Relaxed structures from a DFT study of ZrCp(NMe2)3 adsorbed on chlorinated rutile TiO2(110), with 2.6 terminal Cl and 2.6 bridging Cl per nm²

They can include metastable forms and reference structures, such as a clean host or a free molecule. Learned potentials proposed many of the starting structures, and made any amorphous part.

A slab (C11Cl6H35N3O75Ti36Zr), relaxed in r2SCAN+rVV10 with the first 54 atoms held:
167
Lattice="10.9719 0 0 3.3121 10.4601 0 0 0 35" pbc="T T F"
H 0.694 0.504 5
H 3.074 2.247 5
H 5.455 3.991 5
H 7.835 5.734 5
H 10.216 7.477 5
H 12.597 9.221 5
H 6.2 1.511 5.433
O 2.484 1.582 5.391
O 4.865 3.325 5.391
H 8.581 3.255 5.433
H 10.962 4.998 5.433
O 7.245 5.068 5.391
H 2.371 6.741 5.433
O 9.626 6.812 5.391
H 4.751 8.485 5.433
O 12.007 8.555 5.391
H 7.132 10.228 5.433
O 3.415 10.299 5.391
O 6.676 0.872 6.001
O 9.057 2.615 6.001
O 11.438 4.358 6.001
O 2.846 6.102 6.001
O 5.227 7.845 6.001
O 7.608 9.588 6.001
Ti 0 0 7.27
Ti 5.486 0 7.27
O 9.032 0.152 7.27
O 4.321 1.591 7.27
Ti 2.381 1.743 7.27
Ti 7.867 1.743 7.27
O 11.413 1.895 7.27
O 6.701 3.335 7.27
Ti 4.761 3.487 7.27
Ti 10.247 3.487 7.27
O 2.821 3.639 7.27
O 9.082 5.078 7.27
Ti 1.656 5.23 7.27
Ti 7.142 5.23 7.27
O 5.202 5.382 7.27
O 11.463 6.821 7.27
Ti 4.037 6.973 7.27
Ti 9.523 6.973 7.27
O 7.583 7.125 7.27
O 2.871 8.565 7.27
Ti 6.417 8.717 7.27
Ti 11.903 8.717 7.27
O 9.963 8.869 7.27
O 5.252 10.308 7.27
O 6.676 0.872 8.538
O 9.057 2.615 8.538
O 11.438 4.358 8.538
O 2.846 6.102 8.538
O 5.227 7.845 8.538
O 7.608 9.588 8.538
O 0.031 0.005 9.279
O 2.414 1.746 9.313
O 4.758 3.455 9.306
O 7.162 5.22 9.286
O 9.544 6.972 9.297
O 11.906 8.704 9.287
Ti 5.906 4.31 10.445
Ti 13.11 9.579 10.368
O 8.628 0.711 10.534
Ti 1.29 0.927 10.496
O 10.998 2.455 10.544
Ti 9.068 2.624 10.534
O 7.136 2.752 10.545
O 2.416 4.203 10.547
O 9.502 4.491 10.543
O 4.8 5.948 10.529
Ti 2.855 6.096 10.534
Ti 8.353 6.118 10.483
O 11.893 6.25 10.53
O 7.181 7.688 10.537
O 3.296 7.994 10.529
O 9.564 9.438 10.548
Ti 7.611 9.595 10.514
O 5.687 9.734 10.54
Ti 6.696 0.85 10.56
O 4.763 1.01 10.573
Ti 11.46 4.346 10.58
Ti 5.233 7.836 10.624
Ti 10.671 7.781 10.602
Ti 3.599 2.622 10.731
O 4.801 3.497 11.845
O 7.167 5.211 11.776
O 9.54 6.962 11.828
O 11.923 8.724 11.817
O 14.277 10.446 11.787
O 2.383 1.72 11.862
O 11.458 4.375 12.501
O 2.843 6.101 12.488
O 5.225 7.851 12.535
O 7.609 9.582 12.509
O 6.712 0.877 12.586
O 9.06 2.591 12.571
Ti 7.16 5.233 13.543
Ti 11.891 8.743 13.611
Ti 3.319 10.458 13.556
Ti 7.884 1.762 13.69
O 11.405 1.869 13.823
Ti 10.395 3.587 13.847
O 9.079 5.08 13.827
O 5.256 5.393 13.771
Ti 3.934 6.905 13.771
O 7.58 7.091 13.803
O 2.872 8.581 13.845
Ti 6.473 8.747 13.788
O 9.053 0.141 13.885
O 4.337 1.608 13.889
O 6.743 3.35 13.858
O 2.853 3.607 13.863
O 11.476 6.877 13.911
O 9.989 8.867 13.852
O 5.209 10.277 13.853
Ti 8.684 10.408 13.897
Ti 2.373 1.743 14.016
Ti 4.785 3.522 14.015
Ti 1.69 5.24 13.956
Ti 9.533 6.967 14.012
O 11.472 4.375 15.032
O 2.879 6.1 15.007
O 7.577 9.562 15
Cl 9.106 2.667 15.648
Cl 5.284 7.75 15.637
Cl 6.675 0.789 15.667
H 12.874 7.876 16.113
Cl 4.888 3.737 16.244
Cl 2.241 1.674 16.252
Cl 9.381 6.932 16.254
H 3.768 9.827 16.28
C 12.819 8.76 16.736
C 13.811 9.771 16.832
H 11.965 6.183 17.261
H 2.13 4.846 17.483
C 11.836 9.021 17.723
C 10.13 0.182 17.882
H 10.955 8.425 17.906
H 6.456 9.798 17.94
C 12.518 5.615 18.005
H 6.734 7.457 18.02
H 10.678 1.061 18.189
C 12.222 10.179 18.429
H 11.788 5.099 18.646
H 5.466 6.417 18.675
N 2.402 6.477 18.789
C 6.012 7.347 18.84
H 1.883 0.129 18.893
N 5.116 8.483 18.906
C 5.859 9.722 18.861
Zr 3.024 8.4 18.963
H 8.364 0.178 19.24
H 3.754 4.95 19.375
H 6.556 9.8 19.71
C 3.117 5.73 19.813
H 6.593 7.247 19.771
H 3.765 6.389 20.411
H 2.42 5.25 20.515
H 0.613 0.026 20.964
N 13.557 8.871 20.958
H 12.07 7.423 21.223
H 9.988 0.397 21.648
C 14.074 10.077 21.555
C 12.454 8.323 21.706
H 11.623 9.042 21.795
H 3.491 9.888 22.567
H 12.757 8.06 22.731

A slab (C11Cl6H35N3O75Ti36Zr), relaxed in r2SCAN+rVV10 with the first 54 atoms held:
167
Lattice="10.9719 0 0 3.3121 10.4601 0 0 0 35" pbc="T T F"
H 0.694 0.504 5
H 3.074 2.247 5
H 5.455 3.991 5
H 7.835 5.734 5
H 10.216 7.477 5
H 12.597 9.221 5
H 6.2 1.511 5.433
O 2.484 1.582 5.391
O 4.865 3.325 5.391
H 8.581 3.255 5.433
H 10.962 4.998 5.433
O 7.245 5.068 5.391
H 2.371 6.741 5.433
O 9.626 6.812 5.391
H 4.751 8.485 5.433
O 12.007 8.555 5.391
H 7.132 10.228 5.433
O 3.415 10.299 5.391
O 6.676 0.872 6.001
O 9.057 2.615 6.001
O 11.438 4.358 6.001
O 2.846 6.102 6.001
O 5.227 7.845 6.001
O 7.608 9.588 6.001
Ti 0 0 7.27
Ti 5.486 0 7.27
O 9.032 0.152 7.27
O 4.321 1.591 7.27
Ti 2.381 1.743 7.27
Ti 7.867 1.743 7.27
O 11.413 1.895 7.27
O 6.701 3.335 7.27
Ti 4.761 3.487 7.27
Ti 10.247 3.487 7.27
O 2.821 3.639 7.27
O 9.082 5.078 7.27
Ti 1.656 5.23 7.27
Ti 7.142 5.23 7.27
O 5.202 5.382 7.27
O 11.463 6.821 7.27
Ti 4.037 6.973 7.27
Ti 9.523 6.973 7.27
O 7.583 7.125 7.27
O 2.871 8.565 7.27
Ti 6.417 8.717 7.27
Ti 11.903 8.717 7.27
O 9.963 8.869 7.27
O 5.252 10.308 7.27
O 6.676 0.872 8.538
O 9.057 2.615 8.538
O 11.438 4.358 8.538
O 2.846 6.102 8.538
O 5.227 7.845 8.538
O 7.608 9.588 8.538
O 0.031 0.005 9.279
O 2.415 1.745 9.314
O 4.758 3.454 9.306
O 7.162 5.22 9.286
O 9.544 6.971 9.297
O 11.906 8.704 9.287
Ti 5.906 4.31 10.446
Ti 13.11 9.578 10.368
O 8.628 0.711 10.534
Ti 1.291 0.926 10.497
O 10.999 2.454 10.544
Ti 9.068 2.621 10.534
O 7.136 2.752 10.546
O 2.416 4.203 10.547
O 9.503 4.491 10.543
O 4.8 5.947 10.529
Ti 2.854 6.097 10.534
Ti 8.355 6.115 10.483
O 11.893 6.25 10.53
O 7.181 7.688 10.537
O 3.296 7.994 10.529
O 9.564 9.438 10.548
Ti 7.611 9.594 10.514
O 5.687 9.733 10.54
Ti 6.695 0.851 10.56
O 4.763 1.01 10.573
Ti 11.46 4.346 10.581
Ti 5.234 7.834 10.624
Ti 10.67 7.782 10.601
Ti 3.599 2.622 10.732
O 4.801 3.496 11.846
O 7.167 5.211 11.777
O 9.54 6.962 11.828
O 11.924 8.724 11.816
O 14.277 10.445 11.787
O 2.384 1.719 11.862
O 11.458 4.374 12.502
O 2.843 6.101 12.489
O 5.225 7.85 12.535
O 7.61 9.581 12.509
O 6.712 0.877 12.587
O 9.06 2.591 12.572
Ti 7.16 5.232 13.543
Ti 11.891 8.743 13.61
Ti 3.319 10.457 13.556
Ti 7.884 1.762 13.69
O 11.406 1.868 13.823
Ti 10.395 3.586 13.847
O 9.079 5.079 13.827
O 5.256 5.392 13.772
Ti 3.934 6.904 13.771
O 7.58 7.09 13.803
O 2.871 8.581 13.847
Ti 6.473 8.746 13.786
O 9.053 0.14 13.886
O 4.337 1.607 13.889
O 6.743 3.349 13.858
O 2.853 3.606 13.864
O 11.476 6.877 13.911
O 9.989 8.866 13.852
O 5.209 10.276 13.853
Ti 8.684 10.407 13.897
Ti 2.373 1.741 14.016
Ti 4.785 3.521 14.016
Ti 1.691 5.239 13.957
Ti 9.533 6.966 14.011
O 11.473 4.375 15.033
O 2.879 6.1 15.008
O 7.577 9.561 15
Cl 9.107 2.666 15.648
Cl 5.284 7.749 15.636
Cl 6.675 0.788 15.668
H 12.866 7.877 16.118
Cl 4.89 3.735 16.245
Cl 2.242 1.672 16.253
Cl 9.382 6.932 16.253
H 3.763 9.826 16.289
C 12.816 8.756 16.747
C 13.809 9.767 16.845
H 11.965 6.179 17.262
H 2.128 4.841 17.48
C 11.835 9.015 17.736
C 10.131 0.173 17.899
H 10.953 8.421 17.919
H 6.457 9.752 17.91
C 12.514 5.607 18.005
H 6.722 7.411 18.013
H 10.681 1.051 18.209
C 12.223 10.17 18.446
H 11.781 5.087 18.639
H 5.449 6.385 18.679
N 2.394 6.464 18.799
C 6.003 7.312 18.836
C 5.868 9.689 18.836
H 1.898 0.101 18.865
N 5.117 8.456 18.897
Zr 3.025 8.385 18.971
H 8.368 0.167 19.26
H 3.731 4.926 19.394
H 6.572 9.769 19.679
C 3.096 5.71 19.828
H 6.585 7.214 19.765
H 3.743 6.364 20.432
H 2.39 5.235 20.524
N 13.579 8.861 20.968
H 3.972 10.455 20.964
H 12.063 7.443 21.236
C 14.122 10.055 21.565
H 10.049 0.387 21.671
C 12.473 8.329 21.724
H 11.659 9.065 21.831
H 3.549 9.857 22.571
H 12.781 8.047 22.743

A slab (C11Cl6H35N3O75Ti36Zr), relaxed in r2SCAN+rVV10 with the first 54 atoms held:
167
Lattice="10.9719 0 0 3.3121 10.4601 0 0 0 35" pbc="T T F"
H 0.694 0.504 5
H 3.074 2.247 5
H 5.455 3.991 5
H 7.835 5.734 5
H 10.216 7.477 5
H 12.597 9.221 5
H 6.2 1.511 5.433
O 2.484 1.582 5.391
O 4.865 3.325 5.391
H 8.581 3.255 5.433
H 10.962 4.998 5.433
O 7.245 5.068 5.391
H 2.371 6.741 5.433
O 9.626 6.812 5.391
H 4.751 8.485 5.433
O 12.007 8.555 5.391
H 7.132 10.228 5.433
O 3.415 10.299 5.391
O 6.676 0.872 6.001
O 9.057 2.615 6.001
O 11.438 4.358 6.001
O 2.846 6.102 6.001
O 5.227 7.845 6.001
O 7.608 9.588 6.001
Ti 0 0 7.27
Ti 5.486 0 7.27
O 9.032 0.152 7.27
O 4.321 1.591 7.27
Ti 2.381 1.743 7.27
Ti 7.867 1.743 7.27
O 11.413 1.895 7.27
O 6.701 3.335 7.27
Ti 4.761 3.487 7.27
Ti 10.247 3.487 7.27
O 2.821 3.639 7.27
O 9.082 5.078 7.27
Ti 1.656 5.23 7.27
Ti 7.142 5.23 7.27
O 5.202 5.382 7.27
O 11.463 6.821 7.27
Ti 4.037 6.973 7.27
Ti 9.523 6.973 7.27
O 7.583 7.125 7.27
O 2.871 8.565 7.27
Ti 6.417 8.717 7.27
Ti 11.903 8.717 7.27
O 9.963 8.869 7.27
O 5.252 10.308 7.27
O 6.676 0.872 8.538
O 9.057 2.615 8.538
O 11.438 4.358 8.538
O 2.846 6.102 8.538
O 5.227 7.845 8.538
O 7.608 9.588 8.538
O 0.029 0.006 9.281
O 2.415 1.737 9.312
O 4.773 3.46 9.302
O 7.163 5.225 9.286
O 9.539 6.981 9.3
O 11.897 8.71 9.285
Ti 5.956 4.379 10.427
Ti 13.103 9.55 10.391
O 8.629 0.709 10.539
Ti 1.227 0.911 10.473
O 10.994 2.429 10.518
O 2.428 4.194 10.536
O 9.483 4.49 10.517
O 4.824 5.946 10.523
Ti 8.39 6.138 10.539
O 11.891 6.252 10.533
O 3.302 8.013 10.495
Ti 7.604 9.586 10.547
Ti 6.707 0.853 10.604
O 4.754 1.017 10.581
Ti 3.61 2.629 10.597
Ti 9.062 2.633 10.562
O 7.131 2.76 10.553
Ti 11.461 4.354 10.631
Ti 2.851 6.089 10.597
O 7.173 7.687 10.556
Ti 10.682 7.784 10.593
O 9.563 9.44 10.571
O 5.681 9.744 10.554
Ti 5.223 7.846 10.704
O 4.774 3.495 11.846
O 7.173 5.207 11.798
O 9.541 6.955 11.83
O 11.945 8.706 11.81
O 3.312 10.435 11.805
O 2.383 1.748 11.861
O 11.379 4.299 12.44
O 2.921 6.182 12.438
O 7.571 9.549 12.519
O 6.743 0.898 12.586
O 9.085 2.612 12.583
O 5.173 7.853 12.579
Ti 7.161 5.262 13.585
Ti 11.893 8.69 13.616
Ti 3.315 10.459 13.587
Ti 7.947 1.763 13.703
O 4.361 1.569 13.802
Ti 2.396 1.706 13.76
O 11.416 1.871 13.834
Ti 4.83 3.462 13.766
O 5.247 5.395 13.778
Ti 3.795 6.809 13.841
O 9.971 8.906 13.814
O 9.068 0.156 13.944
O 6.75 3.357 13.879
Ti 10.523 3.688 13.886
O 9.114 5.107 13.895
O 7.541 7.086 13.857
Ti 6.452 8.682 13.858
O 5.204 10.29 13.893
Ti 8.687 10.356 13.878
O 2.907 3.536 14.012
O 11.434 6.966 14.017
O 2.845 8.579 13.951
Ti 9.625 6.967 14.097
O 7.567 9.565 15.01
O 11.588 4.286 15.215
O 2.882 6 15.226
Cl 9.086 2.725 15.649
Cl 6.655 0.799 15.675
Ti 2.349 4.379 15.732
Cl 5.217 7.805 15.711
Cl 4.814 3.782 16.186
Cl 2.229 1.768 16.274
Cl 9.366 7.083 16.324
H 10.571 1.147 17.279
H 11.837 6.192 17.361
H 11.01 4.657 17.592
H 4.965 1.761 17.764
N 2.17 4.552 17.809
H 3.199 6.423 17.771
C 11.843 5.263 17.946
H 10.835 2.673 18.105
H 3.993 9.579 18.085
C 10.683 1.592 18.274
H 4.182 5.061 18.305
C 3.186 5.49 18.347
H 6.876 10.13 18.614
C 4.535 1.655 18.745
H 9.727 1.502 18.809
N 0.815 1.008 19.001
H 11.673 5.522 18.995
Zr 2.164 2.511 19.136
C 3.991 10.035 19.087
C 3.801 0.544 19.203
H 2.944 5.745 19.383
H 14.015 9.761 19.569
H 4.804 9.596 19.661
C 4.591 2.607 19.795
H 5.099 3.56 19.761
C 3.403 0.802 20.537
H 10.399 2.592 20.602
N 1.28 3.595 20.665
C 3.901 2.07 20.906
H 10.305 4.283 21.121
H 2.806 0.159 21.166
C 10.911 3.366 21.169
H 2.986 4.71 21.217
C 1.948 4.559 21.514
H 12.42 5.539 21.484
H 3.761 2.546 21.864
H 10.933 3.05 22.223
H 1.945 4.234 22.567

A slab (C11Cl6H35N3O75Ti36Zr), relaxed in r2SCAN+rVV10 with the first 54 atoms held:
167
Lattice="10.9719 0 0 3.3121 10.4601 0 0 0 35" pbc="T T F"
H 0.694 0.504 5
H 3.074 2.247 5
H 5.455 3.991 5
H 7.835 5.734 5
H 10.216 7.477 5
H 12.597 9.221 5
H 6.2 1.511 5.433
O 2.484 1.582 5.391
O 4.865 3.325 5.391
H 8.581 3.255 5.433
H 10.962 4.998 5.433
O 7.245 5.068 5.391
H 2.371 6.741 5.433
O 9.626 6.812 5.391
H 4.751 8.485 5.433
O 12.007 8.555 5.391
H 7.132 10.228 5.433
O 3.415 10.299 5.391
O 6.676 0.872 6.001
O 9.057 2.615 6.001
O 11.438 4.358 6.001
O 2.846 6.102 6.001
O 5.227 7.845 6.001
O 7.608 9.588 6.001
Ti 0 0 7.27
Ti 5.486 0 7.27
O 9.032 0.152 7.27
O 4.321 1.591 7.27
Ti 2.381 1.743 7.27
Ti 7.867 1.743 7.27
O 11.413 1.895 7.27
O 6.701 3.335 7.27
Ti 4.761 3.487 7.27
Ti 10.247 3.487 7.27
O 2.821 3.639 7.27
O 9.082 5.078 7.27
Ti 1.656 5.23 7.27
Ti 7.142 5.23 7.27
O 5.202 5.382 7.27
O 11.463 6.821 7.27
Ti 4.037 6.973 7.27
Ti 9.523 6.973 7.27
O 7.583 7.125 7.27
O 2.871 8.565 7.27
Ti 6.417 8.717 7.27
Ti 11.903 8.717 7.27
O 9.963 8.869 7.27
O 5.252 10.308 7.27
O 6.676 0.872 8.538
O 9.057 2.615 8.538
O 11.438 4.358 8.538
O 2.846 6.102 8.538
O 5.227 7.845 8.538
O 7.608 9.588 8.538
O 0.029 0.002 9.278
O 2.414 1.743 9.311
O 4.759 3.454 9.302
O 7.163 5.218 9.282
O 9.548 6.973 9.295
O 11.91 8.704 9.287
Ti 5.907 4.31 10.442
Ti 13.108 9.579 10.374
O 8.627 0.71 10.533
Ti 1.291 0.921 10.498
O 10.998 2.453 10.54
Ti 9.069 2.621 10.539
O 7.136 2.752 10.546
O 2.416 4.201 10.543
O 9.503 4.491 10.542
O 4.801 5.947 10.525
Ti 2.855 6.098 10.535
Ti 8.361 6.116 10.481
O 11.894 6.249 10.532
O 7.181 7.687 10.533
O 3.297 7.993 10.533
O 9.564 9.437 10.546
Ti 7.613 9.589 10.517
O 5.687 9.731 10.541
Ti 6.694 0.851 10.561
O 4.762 1.008 10.574
Ti 11.463 4.342 10.581
Ti 5.235 7.833 10.632
Ti 10.675 7.781 10.609
Ti 3.597 2.619 10.73
O 4.799 3.497 11.84
O 7.165 5.217 11.772
O 9.538 6.962 11.825
O 11.921 8.727 11.824
O 14.278 10.445 11.792
O 2.381 1.717 11.858
O 11.461 4.368 12.498
O 2.849 6.097 12.486
O 5.231 7.845 12.538
O 7.61 9.57 12.51
O 6.713 0.87 12.581
O 9.065 2.588 12.566
Ti 7.16 5.231 13.539
Ti 11.89 8.742 13.627
Ti 3.321 10.455 13.563
Ti 7.883 1.761 13.685
O 11.408 1.863 13.831
O 6.744 3.35 13.84
Ti 10.401 3.573 13.847
O 9.082 5.074 13.814
O 5.256 5.391 13.767
Ti 3.932 6.905 13.774
O 7.59 7.087 13.819
Ti 6.479 8.739 13.799
O 9.053 0.144 13.884
O 4.334 1.601 13.875
O 2.851 3.599 13.863
Ti 1.692 5.231 13.947
O 11.48 6.87 13.894
O 2.873 8.577 13.852
O 9.991 8.861 13.872
O 5.211 10.266 13.854
Ti 8.69 10.399 13.891
Ti 2.385 1.729 14.025
Ti 4.785 3.521 14.006
Ti 9.543 6.946 14.025
O 11.476 4.371 15.028
O 2.876 6.096 15.002
O 7.581 9.561 15.002
Cl 6.654 0.827 15.647
Cl 9.093 2.685 15.639
Cl 5.298 7.725 15.651
Cl 4.894 3.729 16.231
H 12.595 7.858 16.176
Cl 2.26 1.642 16.256
Cl 9.442 6.869 16.265
H 3.691 9.602 16.318
C 12.605 8.801 16.712
C 13.702 9.706 16.803
H 12.393 5.425 17.393
H 3.049 6.119 17.471
C 11.597 9.261 17.597
C 10.052 0.249 17.732
H 10.639 8.789 17.754
H 6.179 9.204 17.915
H 10.673 1.089 18.006
C 2.254 5.664 18.071
C 12.069 10.431 18.227
H 5.885 6.785 18.417
H 2.65 4.713 18.455
H 5.053 10.363 18.635
C 5.562 9.414 18.801
H 8.211 0.57 18.941
N 4.615 8.351 19.066
Zr 13.535 8.469 19.077
N 12.813 6.537 19.151
H 10.851 5.777 19.316
C 5.296 7.088 19.295
H 4.583 6.293 19.517
H 6.248 9.544 19.651
C 11.742 5.97 19.932
H 5.99 7.168 20.144
H 12.044 5.007 20.37
H 11.046 9.041 20.661
H 11.464 6.635 20.75
N 13.123 9.185 20.975
C 11.761 9.403 21.406
H 8.239 0.011 21.578
H 4.122 9.522 21.594
C 3.102 9.69 21.94
H 10.626 0.308 22.116
H 11.551 8.876 22.348
H 2.983 9.189 22.913

A slab (C11Cl6H35N3O75Ti36Zr), relaxed in r2SCAN+rVV10 with the first 54 atoms held:
167
Lattice="10.9719 0 0 3.3121 10.4601 0 0 0 35" pbc="T T F"
H 0.694 0.504 5
H 3.074 2.247 5
H 5.455 3.991 5
H 7.835 5.734 5
H 10.216 7.477 5
H 12.597 9.221 5
H 6.2 1.511 5.433
O 2.484 1.582 5.391
O 4.865 3.325 5.391
H 8.581 3.255 5.433
H 10.962 4.998 5.433
O 7.245 5.068 5.391
H 2.371 6.741 5.433
O 9.626 6.812 5.391
H 4.751 8.485 5.433
O 12.007 8.555 5.391
H 7.132 10.228 5.433
O 3.415 10.299 5.391
O 6.676 0.872 6.001
O 9.057 2.615 6.001
O 11.438 4.358 6.001
O 2.846 6.102 6.001
O 5.227 7.845 6.001
O 7.608 9.588 6.001
Ti 0 0 7.27
Ti 5.486 0 7.27
O 9.032 0.152 7.27
O 4.321 1.591 7.27
Ti 2.381 1.743 7.27
Ti 7.867 1.743 7.27
O 11.413 1.895 7.27
O 6.701 3.335 7.27
Ti 4.761 3.487 7.27
Ti 10.247 3.487 7.27
O 2.821 3.639 7.27
O 9.082 5.078 7.27
Ti 1.656 5.23 7.27
Ti 7.142 5.23 7.27
O 5.202 5.382 7.27
O 11.463 6.821 7.27
Ti 4.037 6.973 7.27
Ti 9.523 6.973 7.27
O 7.583 7.125 7.27
O 2.871 8.565 7.27
Ti 6.417 8.717 7.27
Ti 11.903 8.717 7.27
O 9.963 8.869 7.27
O 5.252 10.308 7.27
O 6.676 0.872 8.538
O 9.057 2.615 8.538
O 11.438 4.358 8.538
O 2.846 6.102 8.538
O 5.227 7.845 8.538
O 7.608 9.588 8.538
O 0.032 0.006 9.281
O 2.416 1.747 9.318
O 4.756 3.454 9.311
O 7.161 5.22 9.291
O 9.543 6.971 9.301
O 11.904 8.703 9.29
Ti 5.906 4.31 10.447
Ti 13.109 9.579 10.365
O 8.627 0.711 10.535
Ti 1.29 0.926 10.495
O 10.998 2.455 10.546
Ti 9.068 2.622 10.527
O 7.136 2.752 10.547
O 2.415 4.203 10.549
O 9.502 4.491 10.544
O 4.799 5.948 10.53
Ti 2.853 6.097 10.526
Ti 8.353 6.115 10.485
O 11.892 6.25 10.53
O 7.18 7.688 10.54
O 3.295 7.995 10.528
O 9.563 9.438 10.549
Ti 7.611 9.594 10.506
O 5.686 9.734 10.541
Ti 6.694 0.852 10.552
O 4.763 1.01 10.575
Ti 11.46 4.346 10.574
Ti 5.233 7.835 10.616
Ti 10.668 7.782 10.599
Ti 3.599 2.623 10.733
O 7.166 5.211 11.78
O 9.54 6.963 11.833
O 11.924 8.726 11.816
O 14.275 10.444 11.787
O 2.383 1.72 11.867
O 4.8 3.497 11.851
O 11.457 4.375 12.501
O 2.842 6.103 12.488
O 5.223 7.851 12.535
O 7.609 9.582 12.51
O 6.713 0.878 12.589
O 9.059 2.591 12.573
Ti 7.159 5.232 13.546
Ti 11.89 8.745 13.605
Ti 3.319 10.458 13.553
Ti 7.884 1.762 13.689
O 11.406 1.869 13.822
Ti 10.395 3.588 13.843
O 9.078 5.08 13.829
O 5.255 5.393 13.774
Ti 3.932 6.904 13.764
O 7.579 7.091 13.806
Ti 6.473 8.747 13.78
O 9.054 0.14 13.891
O 4.336 1.608 13.892
O 6.742 3.35 13.863
O 2.852 3.607 13.864
O 11.476 6.879 13.911
O 2.869 8.583 13.852
O 9.988 8.867 13.852
O 5.208 10.277 13.854
Ti 8.683 10.407 13.897
Ti 2.372 1.743 14.009
Ti 4.785 3.522 14.013
Ti 1.688 5.242 13.954
Ti 9.533 6.967 14.002
O 11.472 4.377 15.031
O 2.878 6.101 15.006
O 7.575 9.562 14.999
Cl 5.281 7.752 15.637
Cl 6.675 0.785 15.672
Cl 9.109 2.665 15.651
H 12.888 7.873 16.127
Cl 4.887 3.738 16.248
Cl 2.236 1.672 16.254
Cl 9.388 6.935 16.254
H 3.767 9.835 16.309
C 12.832 8.745 16.765
C 13.817 9.762 16.87
H 11.966 6.165 17.28
H 2.163 4.847 17.438
C 11.852 8.986 17.758
C 10.132 0.16 17.929
H 10.975 8.383 17.935
H 6.455 9.835 17.944
C 12.551 5.591 17.994
H 6.798 7.513 18
H 10.671 1.045 18.237
C 12.231 10.141 18.476
H 11.851 5.048 18.645
H 5.543 6.428 18.603
N 2.442 6.452 18.773
C 6.068 7.361 18.806
H 1.88 0.126 18.924
N 5.154 8.479 18.895
C 5.871 9.733 18.87
Zr 3.041 8.372 18.977
H 8.37 0.129 19.291
H 3.859 4.951 19.262
C 3.214 5.695 19.747
H 6.639 7.246 19.74
H 6.577 9.803 19.712
H 3.863 6.355 20.345
H 2.558 5.172 20.456
H 0.389 0.169 20.833
N 13.621 8.818 20.99
H 12.414 7.167 21.433
C 14.008 10.102 21.522
H 9.824 0.289 21.71
C 12.714 8.121 21.867
H 11.801 8.71 22.054
H 3.573 9.995 22.476
H 13.173 7.927 22.848
